Relaxed surfaces of RaNaP (Pnma)

Miller indices refer to the conventional cell with roughly a = 8.3 Å, b = 4.9 Å, c = 9.0 Å. A slab's termination, or an adsorbate's site, needn't be the most stable one. Unless it was free, the lattice is the bulk crystal's, which may come from another functional.

A (100) slab (8 Na, 8 P and 8 Ra atoms), relaxed in r2SCAN:
24
Lattice="4.8212 0 0 0 9.144 0 0 0 31.8312" pbc="T T F"
Ra 1.205 7.579 8.164
Na 1.205 3.733 8.764
P 3.616 5.767 9.467
P 1.205 0.988 10.056
Na 3.616 8.68 10.741
Ra 3.616 2.919 11.415
Ra 1.205 6.341 12.107
Na 1.205 0.638 12.967
P 3.616 8.106 13.763
P 1.205 3.593 13.969
Na 3.616 5.146 14.796
Ra 3.616 1.726 15.632
Ra 1.205 7.418 16.199
Na 1.205 3.998 17.035
P 3.616 5.551 17.862
P 1.205 1.038 18.068
Na 3.616 8.506 18.864
Ra 3.616 2.803 19.725
Ra 1.205 6.225 20.416
Na 1.205 0.464 21.091
P 3.616 8.156 21.775
P 1.205 3.377 22.364
Na 3.616 5.411 23.067
Ra 3.616 1.565 23.667

A (101) slab (8 Na, 8 P and 8 Ra atoms), relaxed in r2SCAN:
24
Lattice="4.8212 0 0 0 12.2841 0 0 0 26.2246" pbc="T T F"
Ra 3.616 11.223 7.805
Ra 1.205 5.937 8.34
P 1.205 9.009 8.425
Na 3.616 2.708 8.756
P 1.205 1.164 9.261
Na 3.616 8.36 9.769
P 3.616 5.378 10.556
Na 1.205 10.746 10.609
Na 1.205 3.626 11.064
Ra 3.616 1.005 11.723
Ra 1.205 7.64 12.249
P 3.616 9.991 12.366
P 1.205 2.293 13.858
Ra 3.616 4.644 13.976
Ra 1.205 11.279 14.502
Na 3.616 8.659 15.16
Na 3.616 1.538 15.616
P 1.205 6.906 15.669
Na 1.205 3.924 16.456
P 3.616 11.12 16.964
Na 1.205 9.576 17.469
P 3.616 3.276 17.8
Ra 3.616 6.347 17.884
Ra 1.205 1.061 18.42

A (001) slab (8 Na, 8 P and 8 Ra atoms), relaxed in r2SCAN:
24
Lattice="4.8212 0 0 0 8.2028 0 0 0 33.0437" pbc="T T F"
Ra 3.616 0.209 7.96
P 1.205 2.045 8.872
Na 1.205 4.989 8.981
Na 3.616 3.156 9.972
P 3.616 6.073 10.447
Ra 1.205 0.147 11.465
Ra 1.205 4.236 12.458
P 3.616 1.91 13.31
Na 3.616 7.05 13.671
Na 1.205 1.121 14.846
P 1.205 6.26 15.17
Ra 3.616 3.87 15.972
Ra 3.616 7.971 17.072
P 1.205 2.158 17.873
Na 1.205 5.222 18.198
Na 3.616 2.949 19.372
P 3.616 6.011 19.734
Ra 1.205 0.134 20.586
Ra 1.205 4.248 21.579
P 3.616 1.972 22.596
Na 3.616 7.257 23.072
Na 1.205 0.888 24.063
P 1.205 6.146 24.171
Ra 3.616 4.31 25.084

A (102) slab (12 Na, 12 P and 12 Ra atoms), relaxed in r2SCAN with the first 14 atoms held:
36
Lattice="4.8212 0 0 0 18.7819 0 0 0 27.8285" pbc="T T F"
Na 3.616 2.331 11.881
Na 1.205 4.834 11.954
Ra 3.616 7.779 12.306
Na 3.616 15.867 12.869
Ra 3.616 11.928 13.285
P 3.616 4.757 13.731
P 1.205 14.396 13.869
P 3.616 18.716 13.959
P 1.205 9.573 14.098
Ra 1.205 2.402 14.543
Na 1.205 17.245 14.959
Ra 1.205 6.552 15.523
Na 3.616 9.496 15.875
Na 1.205 11.999 15.947
Na 1.205 16.49 8.112
Ra 3.616 0.955 8.378
Na 3.616 8.971 8.856
Ra 3.616 5.073 9.201
P 3.616 16.718 9.515
P 1.205 7.147 9.889
P 1.205 2.379 9.962
P 3.616 11.49 10.202
Ra 1.205 13.665 10.241
Na 1.205 10.044 10.731
Ra 1.205 18.124 11.574
Ra 3.616 14.988 16.254
Na 3.616 4.286 17.098
Ra 3.616 0.666 17.588
P 1.205 2.84 17.627
P 3.616 7.183 17.939
P 3.616 11.951 17.867
P 1.205 16.394 18.313
Ra 1.205 9.257 18.628
Na 1.205 5.359 18.972
Ra 1.205 13.375 19.451
Na 3.616 16.622 19.716
